Relaxed surfaces of SnMo6S8 (R-3)

Miller indices refer to the conventional cell with roughly a = 9.2 Å, c = 11.4 Å. A slab's termination, or an adsorbate's site, needn't be the most stable one. Unless it was free, the lattice is the bulk crystal's, which may come from another functional.

A (10-11) slab (24 Mo, 32 S and 4 Sn atoms), relaxed in r2SCAN with the first 18 atoms held:
60
Lattice="9.2729 0 0 0 9.3054 0 0 0 27.7167" pbc="T T F"
S 8.097 2.375 12.15
S 3.46 7.028 12.15
Mo 3.97 0.127 12.339
S 4.636 2.427 12.27
Mo 8.606 4.779 12.339
S 0 7.08 12.27
S 1.671 4.125 13.032
S 6.308 8.778 13.032
Sn 0 0.032 13.858
Sn 4.636 4.685 13.858
S 2.965 0.592 14.685
S 7.601 5.245 14.685
S 0 2.29 15.447
Mo 0.667 4.591 15.377
S 4.636 6.943 15.447
Mo 5.303 9.244 15.377
S 5.812 2.343 15.566
S 1.176 6.995 15.566
Sn 0.439 9.223 7.736
S 3.016 0.641 8.068
S 7.728 5.288 8.095
S 0.042 2.278 8.833
S 4.667 6.954 8.762
Mo 5.268 9.252 8.838
Mo 0.646 4.608 8.858
S 5.829 2.323 9.025
S 1.203 6.974 9.015
S 7.483 8.732 9.699
S 2.813 4.003 9.765
Mo 7.747 3.742 9.999
Mo 3.144 8.372 10.017
Mo 3.761 1.67 10.186
Mo 8.398 6.316 10.179
Mo 5.491 7.703 10.92
Mo 0.87 3.022 10.98
Mo 6.169 1.01 11.104
Mo 1.529 5.615 11.133
S 6.435 5.328 11.34
S 1.789 0.634 11.369
S 2.847 4.084 16.347
S 7.474 8.694 16.377
Mo 7.74 3.708 16.612
Mo 3.108 8.408 16.584
Mo 3.766 1.695 16.737
Mo 8.418 6.32 16.797
Mo 0.875 3.048 17.53
Mo 5.511 7.706 17.538
Mo 6.162 0.976 17.718
Mo 1.492 5.651 17.7
S 1.823 0.715 17.951
S 6.426 5.291 18.018
S 8.081 2.394 18.692
S 3.433 7.049 18.702
Mo 3.99 0.11 18.858
S 4.595 2.439 18.884
Mo 8.642 4.771 18.878
S 9.243 7.069 18.955
S 1.62 4.077 19.649
S 6.181 8.734 19.622
Sn 4.197 4.8 19.98

A (11-20) slab (18 Mo, 24 S and 3 Sn atoms), relaxed in r2SCAN:
45
Lattice="6.5684 0 0 0.0459 9.3052 0 0 0 29.5477" pbc="T T F"
S 2.564 3.994 7.248
S 5.694 4.237 8.384
Mo 3.691 5.638 8.554
S 1.678 6.962 8.901
Mo 3.666 3.114 9.206
Mo 1.493 4.545 9.422
S 1.623 2.181 10.022
S 4.889 7.111 9.988
Sn 0.283 9.046 10.486
Mo 4.97 4.781 10.73
Mo 2.82 6.273 10.97
S 4.787 2.339 11.227
Mo 2.684 3.653 11.615
S 0.77 5.179 11.78
S 2.524 8.655 11.942
S 3.993 5.263 12.939
S 5.777 8.735 13.095
Mo 3.812 0.962 13.234
S 1.695 2.29 13.588
Mo 3.716 7.657 13.935
Mo 1.563 9.193 14.126
S 4.992 2.406 14.731
Sn 0.023 4.653 14.774
S 1.622 6.899 14.816
Mo 5.051 0.112 15.422
Mo 2.898 1.648 15.613
S 4.919 7.015 15.96
Mo 2.802 8.344 16.314
S 0.837 0.57 16.453
S 2.621 4.043 16.609
S 4.091 0.65 17.606
S 5.844 4.126 17.768
Mo 3.931 5.652 17.932
S 1.827 6.966 18.321
Mo 3.794 3.033 18.577
Mo 1.645 4.525 18.818
Sn 6.331 0.26 19.061
S 4.991 7.124 19.526
S 1.725 2.194 19.559
Mo 5.122 4.76 20.126
Mo 2.949 6.191 20.342
S 4.936 2.343 20.647
Mo 2.924 3.668 20.993
S 0.921 5.068 21.163
S 4.05 5.312 22.3

A (01-12) slab (18 Mo, 24 S and 3 Sn atoms), relaxed in r2SCAN:
45
Lattice="6.5684 0 0 0 9.2729 0 0 0 28.6904" pbc="T T F"
S 4.8 0.073 7.221
S 1.606 1.249 7.435
Mo 2.728 8.466 8.137
Mo 3.629 1.516 8.707
S 3.851 6.457 9.045
S 0.669 7.618 9.167
Mo 4.887 8.621 9.539
Mo 1.38 0.686 9.803
Sn 0.161 4.785 10.002
S 5.598 1.715 10.131
S 2.376 2.882 10.306
Mo 2.621 7.751 10.687
Mo 3.571 0.887 11.308
S 4.928 4.638 11.912
S 4.725 8.097 11.955
S 1.463 0.006 12.101
S 1.606 5.801 12.066
Mo 2.825 3.77 12.715
Mo 3.775 6.17 13.383
S 4.04 1.797 13.694
S 0.789 2.954 13.818
Mo 5.012 3.979 14.224
Sn 6.522 0 14.345
Mo 1.465 5.294 14.467
S 5.688 6.319 14.873
S 2.437 7.476 14.997
Mo 2.701 3.103 15.307
Mo 3.651 5.502 15.976
S 4.871 3.471 16.624
S 5.013 9.267 16.589
S 1.751 1.175 16.736
S 1.549 4.634 16.779
Mo 2.906 8.386 17.382
Mo 3.856 1.522 18.003
S 4.1 6.391 18.384
S 0.878 7.558 18.559
Sn 6.316 4.488 18.688
Mo 5.096 8.587 18.887
Mo 1.589 0.652 19.152
S 5.808 1.655 19.524
S 2.626 2.816 19.646
Mo 2.848 7.756 19.983
Mo 3.748 0.807 20.553
S 4.87 8.024 21.256
S 1.676 9.2 21.469
